Relaxed structures from a DFT study of Al in place of Hf at the 180° domain wall on (100) in polar orthorhombic (Pca21) Hf0.5Zr0.5O2

They can include metastable forms and reference structures, such as a clean host or a free molecule. Learned potentials proposed many of the starting structures, and made any amorphous part.

The defect with the wall at one place (AlHf31O128Zr32, charge -1), relaxed in r2SCAN+rVV10:
192
Lattice="5.0629 5.039 0 -5.0629 5.039 0 -0.0854 -0.0874 41.9046" pbc="T T T"
Hf -4.941 4.934 0.151
Hf 0.121 4.934 0.151
O -2.812 5.781 0.582
O 2.251 5.781 0.582
O -1.222 3.426 1.25
O -1.222 8.465 1.25
O 1.294 3.594 1.36
O 1.294 8.633 1.36
O -0.464 0.799 1.915
O -0.464 5.838 1.915
Zr -2.414 4.906 2.438
Zr 2.649 4.906 2.438
Hf 0.072 2.57 2.771
Hf 0.072 7.609 2.771
O -3.1 6.654 3.223
O 1.963 6.655 3.223
O -1.169 3.943 3.85
O 3.894 3.943 3.85
O -3.722 3.93 3.99
O 1.341 3.93 3.99
O -0.597 1.568 4.507
O -0.597 6.606 4.507
Zr -2.457 2.56 5.058
Zr -2.457 7.598 5.057
Hf 0.072 4.899 5.397
Hf 0.072 9.938 5.397
O -3.151 5.877 5.874
O 1.912 5.877 5.874
O -1.19 3.532 6.454
O -1.19 8.57 6.453
O 1.325 3.536 6.619
O 1.325 8.575 6.62
O -0.619 0.865 7.128
O -0.619 5.904 7.128
Zr -2.471 4.911 7.69
Zr 2.591 4.911 7.69
Hf 0.054 2.567 8.024
Hf 0.054 7.606 8.024
O -3.173 6.629 8.506
O 1.89 6.629 8.506
O -1.206 3.935 9.074
O 3.858 3.935 9.073
O -3.753 3.933 9.246
O 1.31 3.933 9.246
O -0.64 6.602 9.75
O -0.64 1.563 9.75
Zr -2.488 2.561 10.322
Zr -2.488 7.6 10.322
Hf 0.04 4.905 10.654
Hf 0.04 9.944 10.654
O -3.19 5.883 11.133
O 1.872 5.884 11.133
O -1.22 3.539 11.697
O -1.22 8.578 11.695
O 1.295 3.541 11.872
O 1.295 8.58 11.874
O -0.656 0.874 12.372
O -0.656 5.912 12.373
Zr -2.503 4.914 12.954
Zr 2.561 4.914 12.954
Hf 0.025 2.569 13.283
Hf 0.026 7.607 13.286
O -3.208 6.629 13.758
O 1.86 6.631 13.759
O -1.234 3.937 14.323
O 3.831 3.937 14.317
O -3.781 3.933 14.503
O 1.281 3.935 14.499
O -0.672 1.564 14.998
O -0.671 6.598 14.996
Zr -2.515 2.564 15.587
Zr 2.547 2.563 15.585
Hf 0.012 4.905 15.915
Hf 0.016 9.955 15.917
O -3.212 5.885 16.385
O 1.837 5.89 16.385
O -1.242 8.582 16.931
O -1.247 3.541 16.954
O 1.267 3.539 17.127
O 1.272 8.59 17.132
O -0.684 0.886 17.624
O -0.686 5.915 17.624
Zr -2.522 4.912 18.224
Zr 2.533 4.914 18.214
Hf 0.01 7.603 18.533
Hf -0.004 2.574 18.561
O -3.244 6.622 19.014
O 1.847 6.64 19.015
O 3.814 3.924 19.525
O -1.261 3.936 19.591
O -3.801 3.925 19.77
O 1.256 3.952 19.75
O -0.691 6.602 20.241
O -0.686 1.562 20.279
Zr 2.527 2.57 20.827
Zr -2.541 2.567 20.858
Hf 0.006 4.96 21.211
Hf 0.004 9.928 21.18
O 1.858 5.865 21.619
O -3.166 5.828 21.654
O -1.346 8.691 22.078
O -1.282 3.594 22.232
O 1.23 3.481 22.352
O 1.173 8.481 22.436
O -0.599 0.868 22.913
O -0.544 6.011 22.939
Zr 2.584 4.844 23.407
Zr -2.548 4.909 23.448
Hf 0 2.585 23.803
Al 0.414 7.351 23.793
O 2.086 6.682 24.174
O -3.179 6.651 24.309
O -1.261 3.939 24.846
O -3.791 3.963 24.933
O 1.225 4.013 24.919
O 3.759 3.989 24.883
O -0.248 6.798 25.45
O -0.508 1.609 25.614
Zr -2.51 2.54 26.028
Zr 2.625 2.617 25.969
Hf -0.025 4.989 26.337
Hf -0.003 9.844 26.28
O 2.227 5.74 26.754
O -2.197 5.784 26.78
O 1.245 3.349 27.46
O -1.277 3.55 27.527
O 1.235 8.411 27.495
O -1.281 8.719 27.543
O 0.48 0.762 28.083
O 0.241 5.766 28.25
Zr -2.605 4.893 28.591
Zr 2.322 4.892 28.619
Hf -0.068 2.521 28.91
Hf -0.119 7.621 28.974
O 3.069 6.628 29.381
O -2.048 6.684 29.434
O 1.14 3.93 30.056
O -3.905 3.95 30.056
O -1.36 3.914 30.176
O 3.694 3.921 30.197
O 0.535 1.569 30.723
O 0.563 6.618 30.732
Zr 2.412 2.548 31.235
Zr -2.632 2.555 31.21
Hf -0.111 4.888 31.564
Hf -0.102 9.924 31.565
O -1.955 5.86 32.075
O 3.101 5.865 32.072
O 1.145 3.529 32.656
O 1.157 8.558 32.656
O -1.365 3.519 32.806
O -1.367 8.561 32.816
O 0.571 0.851 33.342
O 0.56 5.886 33.345
Zr -2.636 4.898 33.853
Zr 2.423 4.906 33.85
Hf -0.105 2.561 34.193
Hf -0.104 7.601 34.193
O -1.952 6.625 34.709
O 3.112 6.627 34.708
O -3.911 3.926 35.275
O 1.152 3.925 35.273
O -1.365 3.936 35.428
O 3.698 3.937 35.43
O 0.565 1.565 35.973
O 0.567 6.604 35.973
Zr -2.638 2.555 36.481
Zr 2.425 2.555 36.479
Hf -0.104 4.893 36.823
Hf -0.104 9.931 36.824
O -1.956 5.864 37.331
O 3.106 5.864 37.332
O 1.152 3.536 37.9
O 1.152 8.575 37.901
O -1.37 3.509 38.029
O -1.37 8.548 38.03
O 0.528 0.83 38.624
O 0.527 5.869 38.624
Zr -2.618 4.897 39.104
Zr 2.444 4.896 39.104
Hf -0.136 2.565 39.443
Hf -0.136 7.604 39.443
O -2.094 6.699 39.917
O 2.969 6.699 39.917
O -3.841 3.849 40.53
O 1.221 3.849 40.53
O -1.298 4.058 40.63
O 3.765 4.058 40.63
O 0.202 1.657 41.267
O 0.202 6.695 41.267
Zr -2.635 2.519 41.727
Zr 2.428 2.519 41.727

The defect with the wall at one place (AlHf31O128Zr32, charge -1), relaxed in r2SCAN+rVV10:
192
Lattice="5.0629 5.039 0 -5.0629 5.039 0 -0.0854 -0.0874 41.9046" pbc="T T T"
Hf -4.944 4.934 0.15
Hf 0.119 4.934 0.15
O -2.814 5.783 0.579
O 2.249 5.783 0.579
O -1.221 3.43 1.247
O -1.221 8.469 1.247
O 1.295 3.596 1.357
O 1.296 8.634 1.357
O -0.464 0.802 1.913
O -0.464 5.841 1.913
Zr -2.413 4.91 2.437
Zr 2.65 4.91 2.437
Hf 0.074 2.573 2.769
Hf 0.074 7.612 2.769
O -3.098 6.659 3.22
O 1.965 6.659 3.22
O -1.166 3.949 3.846
O 3.897 3.949 3.846
O -3.72 3.935 3.986
O 1.343 3.935 3.986
O -0.595 1.574 4.504
O -0.595 6.613 4.504
Zr -2.454 2.567 5.056
Zr -2.454 7.606 5.056
Hf 0.076 4.906 5.395
Hf 0.076 9.945 5.395
O -3.147 5.884 5.87
O 1.916 5.884 5.87
O -1.186 8.579 6.45
O -1.186 3.54 6.45
O 1.33 3.545 6.616
O 1.331 8.584 6.616
O -0.614 0.874 7.124
O -0.614 5.913 7.124
Zr -2.466 4.921 7.688
Zr 2.597 4.921 7.688
Hf 0.06 2.576 8.022
Hf 0.06 7.615 8.021
O -3.166 6.639 8.502
O 1.897 6.64 8.502
O -1.198 3.947 9.069
O 3.865 3.947 9.068
O -3.746 3.944 9.242
O 1.316 3.944 9.242
O -0.633 1.575 9.746
O -0.633 6.614 9.745
Zr -2.48 2.574 10.32
Zr 2.583 2.574 10.32
Hf 0.048 4.919 10.652
Hf 0.049 9.958 10.651
O -3.182 5.897 11.129
O 1.88 5.898 11.129
O -1.211 3.553 11.693
O -1.21 8.592 11.69
O 1.305 3.556 11.869
O 1.305 8.596 11.871
O -0.646 0.891 12.368
O -0.647 5.928 12.369
Zr -2.493 4.931 12.953
Zr 2.571 4.93 12.951
Hf 0.036 2.584 13.28
Hf 0.037 7.622 13.284
O -3.198 6.646 13.754
O 1.87 6.647 13.757
O -1.222 3.954 14.319
O 3.843 3.955 14.31
O -3.77 3.949 14.501
O 1.292 3.951 14.498
O -0.664 1.582 14.992
O -0.662 6.614 14.992
Zr -2.502 2.584 15.585
Zr 2.56 2.583 15.584
Hf 0.025 4.924 15.913
Hf 0.03 9.978 15.916
O -3.201 5.907 16.384
O 1.844 5.915 16.386
O -1.233 3.563 16.95
O -1.227 8.604 16.919
O 1.281 3.563 17.132
O 1.288 8.612 17.134
O -0.675 0.914 17.618
O -0.677 5.937 17.619
Zr -2.506 4.933 18.227
Zr 2.548 4.936 18.216
Hf 0.027 7.621 18.525
Hf 0.007 2.601 18.567
O -3.237 6.639 19.017
O 1.855 6.655 19.026
O 3.834 3.941 19.499
O -1.248 3.962 19.591
O -3.786 3.939 19.774
O 1.27 3.971 19.77
O -0.681 6.624 20.235
O -0.684 1.58 20.271
Zr 2.547 2.589 20.827
Zr -2.53 2.587 20.872
Hf 0.029 5.013 21.237
Hf 0.029 9.955 21.161
O 1.868 5.9 21.649
O -3.168 5.859 21.662
O -1.335 8.743 22.028
O -1.248 3.61 22.224
O 1.267 3.534 22.393
O 1.184 8.523 22.472
O -0.636 0.925 22.887
O -0.594 6.071 22.94
Zr -2.509 4.9 23.446
Zr 2.642 4.869 23.433
Hf 0.059 2.577 23.781
Al 0.272 7.456 23.906
O -3.209 6.601 24.29
O 1.923 6.607 24.271
O -1.107 8.866 24.718
O -1.169 3.938 24.841
O -3.713 3.877 24.988
O 1.374 3.929 24.996
O -0.612 1.537 25.543
O -0.493 6.619 25.523
Zr -2.452 2.534 26.034
Zr -2.376 7.577 25.98
Hf -4.952 4.859 26.325
Hf 0.107 4.889 26.367
O -3.065 5.821 26.836
O 1.969 5.829 26.88
O -1.163 8.591 27.431
O -1.168 3.538 27.46
O 1.358 3.477 27.563
O 1.343 8.527 27.575
O -0.461 0.794 28.208
O -0.484 5.847 28.211
Zr -2.454 4.906 28.627
Zr 2.62 4.897 28.632
Hf 0.122 2.569 28.953
Hf 0.119 7.613 28.97
O -2.827 6.758 29.373
O 2.238 6.755 29.375
O -1.269 3.803 30.125
O 3.796 3.795 30.124
O -3.814 4.13 30.136
O 1.25 4.131 30.132
O 0.229 1.699 30.855
O 0.23 6.735 30.855
Zr -2.668 2.564 31.249
Zr 2.387 2.56 31.25
Hf -0.11 4.892 31.575
Hf -0.109 9.935 31.578
O -2.083 5.805 32.011
O 2.982 5.804 32.011
O 1.155 3.488 32.691
O 1.157 8.527 32.691
O -1.362 3.533 32.807
O -1.363 8.572 32.806
O 0.516 0.81 33.371
O 0.515 5.849 33.371
Zr -2.651 4.89 33.857
Zr 2.411 4.891 33.856
Hf -0.114 2.556 34.197
Hf -0.114 7.594 34.195
O -1.981 6.631 34.684
O 3.083 6.631 34.684
O -3.918 3.924 35.285
O 1.145 3.924 35.285
O -1.371 3.928 35.428
O 3.691 3.929 35.427
O 0.549 1.566 35.978
O 0.548 6.605 35.978
Zr -2.648 2.551 36.48
Zr 2.416 2.551 36.48
Hf -0.11 4.886 36.825
Hf -0.11 9.925 36.825
O -1.968 5.856 37.322
O 3.094 5.856 37.322
O 1.148 3.53 37.904
O 1.148 8.569 37.904
O -1.375 3.505 38.027
O -1.375 8.544 38.027
O 0.518 0.824 38.624
O 0.519 5.863 38.624
Zr -2.623 4.894 39.104
Zr 2.44 4.894 39.104
Hf -0.14 2.562 39.443
Hf -0.14 7.601 39.443
O -2.101 6.699 39.912
O 2.962 6.698 39.912
O -3.844 3.848 40.53
O 1.219 3.848 40.53
O -1.3 4.057 40.627
O 3.763 4.057 40.627
O 0.193 1.657 41.266
O 0.194 6.695 41.266
Zr -2.634 2.52 41.727
Zr 2.429 2.52 41.727
